Relaxed surfaces of TbPd5Ga2 (I4/mmm)

Miller indices refer to the conventional cell with roughly a = 4.1 Å, c = 15.0 Å. A slab's termination, or an adsorbate's site, needn't be the most stable one. Unless it was free, the lattice is the bulk crystal's, which may come from another functional.

A (114) slab (8 Ga, 20 Pd and 4 Tb atoms), relaxed in r2SCAN:
32
Lattice="5.8303 0 0 2.9152 9.4624 0 0 0 22.6003" pbc="T T F"
Ga 5.832 8.903 7.701
Pd 1.48 1.568 7.798
Pd 4.35 1.57 7.797
Tb 5.831 4.122 7.816
Ga 2.913 8.958 7.794
Pd 2.916 4.161 7.971
Pd 4.352 6.802 8.079
Pd 7.308 6.801 8.08
Pd 4.365 9.191 10.027
Pd 7.295 9.191 10.027
Tb 2.915 2.31 10.145
Pd 5.83 2.323 10.112
Ga 5.83 7.102 10.146
Ga 2.915 7.002 10.153
Pd 4.402 4.891 10.318
Pd 7.258 4.891 10.319
Pd 4.403 7.331 12.282
Pd 7.258 7.33 12.282
Ga 2.915 5.219 12.447
Pd 2.915 0.436 12.488
Tb 5.831 0.449 12.455
Ga 5.83 5.12 12.454
Pd 1.465 3.031 12.573
Pd 4.366 3.031 12.573
Pd 4.352 5.421 14.521
Pd 7.309 5.419 14.521
Pd 2.915 8.06 14.629
Pd 1.435 1.191 14.803
Pd 4.395 1.189 14.803
Ga 2.917 3.263 14.807
Tb 5.829 8.1 14.784
Ga 5.829 3.318 14.9

A (114) slab with C added as an adsorbate (1 C, 16 Ga, 40 Pd and 8 Tb atoms), relaxed in r2SCAN with the first 32 atoms held:
65
Lattice="2.9152 9.4624 0 -11.6606 0 0 0 0 22.6003" pbc="T T F"
Pd -10.181 1.568 6.548
Pd -7.31 1.57 6.547
Pd -4.35 1.568 6.548
Pd -1.48 1.57 6.547
Ga -5.829 8.903 6.451
Ga 0.002 8.903 6.451
Ga -8.748 8.958 6.544
Ga -2.917 8.958 6.544
Tb -5.829 4.122 6.566
Tb 0.001 4.122 6.566
Pd -8.745 4.161 6.721
Pd -2.915 4.161 6.721
Pd -7.309 6.802 6.829
Pd -4.352 6.801 6.83
Pd -1.478 6.802 6.829
Pd 1.478 6.801 6.83
Pd -7.295 9.191 8.777
Pd -4.366 9.191 8.777
Pd -1.465 9.191 8.777
Pd 1.464 9.191 8.777
Tb -8.746 2.31 8.895
Pd -5.83 2.323 8.862
Tb -2.915 2.31 8.895
Pd 0 2.323 8.862
Ga -8.746 7.002 8.903
Ga -2.915 7.002 8.903
Ga -5.83 7.102 8.896
Ga 0 7.102 8.896
Pd -7.258 4.891 9.068
Pd -4.403 4.891 9.069
Pd -1.428 4.891 9.068
Pd 1.428 4.891 9.069
Pd -7.235 7.312 11.016
Pd 1.425 7.328 11.017
Pd -4.39 7.355 11.025
Pd -1.422 7.367 11.027
Tb -0.024 0.424 11.195
Tb -5.842 0.478 11.215
Pd -2.918 0.464 11.237
Ga -5.828 5.105 11.179
Ga -0.008 5.122 11.199
Ga -8.747 5.187 11.19
Ga -2.908 5.23 11.191
Pd -8.783 0.436 11.266
Pd -7.305 3.012 11.332
Pd -4.36 3.042 11.331
Pd -1.481 3.043 11.329
Pd -10.214 3 11.35
Pd -4.373 5.495 13.243
Pd -7.271 5.305 13.265
Pd 1.477 5.409 13.267
Pd -1.487 5.542 13.264
Pd -8.644 7.663 13.368
Pd -2.89 8.109 13.39
Tb -5.718 8.086 13.534
Tb 0.028 8.158 13.528
Pd -10.367 1.193 13.636
Pd -7.325 1.199 13.581
Pd -4.373 1.205 13.569
Pd -1.512 1.406 13.597
Ga -8.781 3.263 13.613
Ga -5.801 3.28 13.674
Ga -3.005 3.431 13.683
Ga -0.05 3.479 13.671
C 2.633 9.417 13.925

A (114) slab (16 Ga, 40 Pd and 8 Tb atoms), relaxed in r2SCAN with the first 32 atoms held:
64
Lattice="2.9152 9.4624 0 -11.6606 0 0 0 0 22.6003" pbc="T T F"
Pd -10.181 1.568 6.548
Pd -7.31 1.57 6.547
Pd -4.35 1.568 6.548
Pd -1.48 1.57 6.547
Ga -5.829 8.903 6.451
Ga 0.002 8.903 6.451
Ga -8.748 8.958 6.544
Ga -2.917 8.958 6.544
Tb -5.829 4.122 6.566
Tb 0.001 4.122 6.566
Pd -8.745 4.161 6.721
Pd -2.915 4.161 6.721
Pd -7.309 6.802 6.829
Pd -4.352 6.801 6.83
Pd -1.478 6.802 6.829
Pd 1.478 6.801 6.83
Pd -7.295 9.191 8.777
Pd -4.366 9.191 8.777
Pd -1.465 9.191 8.777
Pd 1.464 9.191 8.777
Tb -8.746 2.31 8.895
Pd -5.83 2.323 8.862
Tb -2.915 2.31 8.895
Pd 0 2.323 8.862
Ga -8.746 7.002 8.903
Ga -2.915 7.002 8.903
Ga -5.83 7.102 8.896
Ga 0 7.102 8.896
Pd -7.258 4.891 9.068
Pd -4.403 4.891 9.069
Pd -1.428 4.891 9.068
Pd 1.428 4.891 9.069
Pd -7.257 7.333 11.033
Pd -4.404 7.333 11.033
Pd -1.426 7.333 11.034
Pd 1.426 7.333 11.032
Pd -8.744 0.439 11.238
Pd -2.915 0.439 11.238
Tb -5.831 0.451 11.207
Tb 0 0.451 11.207
Ga -5.832 5.123 11.201
Ga 0 5.121 11.201
Ga -8.744 5.224 11.194
Ga -2.914 5.223 11.192
Pd -10.195 3.034 11.323
Pd -7.294 3.032 11.323
Pd -4.365 3.034 11.323
Pd -1.465 3.031 11.323
Pd -7.309 5.419 13.268
Pd -4.351 5.419 13.265
Pd -1.479 5.42 13.266
Pd 1.481 5.42 13.265
Pd -8.743 8.061 13.377
Pd -2.912 8.061 13.378
Tb -5.828 8.101 13.539
Tb 0.005 8.101 13.539
Pd -10.225 1.188 13.557
Pd -7.265 1.19 13.555
Pd -4.393 1.188 13.556
Pd -1.434 1.19 13.556
Ga -8.747 3.263 13.555
Ga -5.828 3.317 13.646
Ga -2.916 3.263 13.555
Ga 0.003 3.32 13.647

A (114) slab with CH3 added as an adsorbate (1 C, 16 Ga, 3 H, 40 Pd and 8 Tb atoms), relaxed in r2SCAN with the first 32 atoms held:
68
Lattice="2.9152 9.4624 0 -11.6606 0 0 0 0 22.6003" pbc="T T F"
Pd -10.181 1.568 6.548
Pd -7.31 1.57 6.547
Pd -4.35 1.568 6.548
Pd -1.48 1.57 6.547
Ga -5.829 8.903 6.451
Ga 0.002 8.903 6.451
Ga -8.748 8.958 6.544
Ga -2.917 8.958 6.544
Tb -5.829 4.122 6.566
Tb 0.001 4.122 6.566
Pd -8.745 4.161 6.721
Pd -2.915 4.161 6.721
Pd -7.309 6.802 6.829
Pd -4.352 6.801 6.83
Pd -1.478 6.802 6.829
Pd 1.478 6.801 6.83
Pd -7.295 9.191 8.777
Pd -4.366 9.191 8.777
Pd -1.465 9.191 8.777
Pd 1.464 9.191 8.777
Tb -8.746 2.31 8.895
Pd -5.83 2.323 8.862
Tb -2.915 2.31 8.895
Pd 0 2.323 8.862
Ga -8.746 7.002 8.903
Ga -2.915 7.002 8.903
Ga -5.83 7.102 8.896
Ga 0 7.102 8.896
Pd -7.258 4.891 9.068
Pd -4.403 4.891 9.069
Pd -1.428 4.891 9.068
Pd 1.428 4.891 9.069
Pd -7.257 7.337 11.026
Pd -4.391 7.341 11.044
Pd -1.43 7.335 11.04
Pd 1.428 7.334 11.019
Pd -8.752 0.442 11.231
Pd -2.918 0.445 11.224
Tb -5.836 0.451 11.195
Tb -0.001 0.458 11.2
Ga -5.83 5.125 11.197
Ga 0.001 5.127 11.201
Ga -8.747 5.221 11.19
Ga -2.92 5.212 11.188
Pd -10.197 3.037 11.32
Pd -7.3 3.032 11.319
Pd -1.47 3.034 11.323
Pd -4.379 2.995 11.367
Pd -7.316 5.444 13.257
Pd -1.473 5.424 13.259
Pd 1.48 5.435 13.267
Pd -4.344 5.458 13.265
Pd -8.748 8.076 13.38
Pd -2.974 8.069 13.368
Pd -7.297 1.23 13.535
Pd -1.421 1.222 13.542
Ga -2.926 3.278 13.547
Tb -5.87 8.11 13.52
Tb 0.03 8.116 13.538
Pd -10.227 1.197 13.555
Pd -4.398 1.174 13.613
Ga -8.758 3.289 13.57
Ga 0.017 3.338 13.649
Ga -5.826 3.363 13.598
C -1.458 9.276 15.34
H -1.906 8.264 15.416
H -0.429 9.198 15.741
H -4.921 0.418 16.059
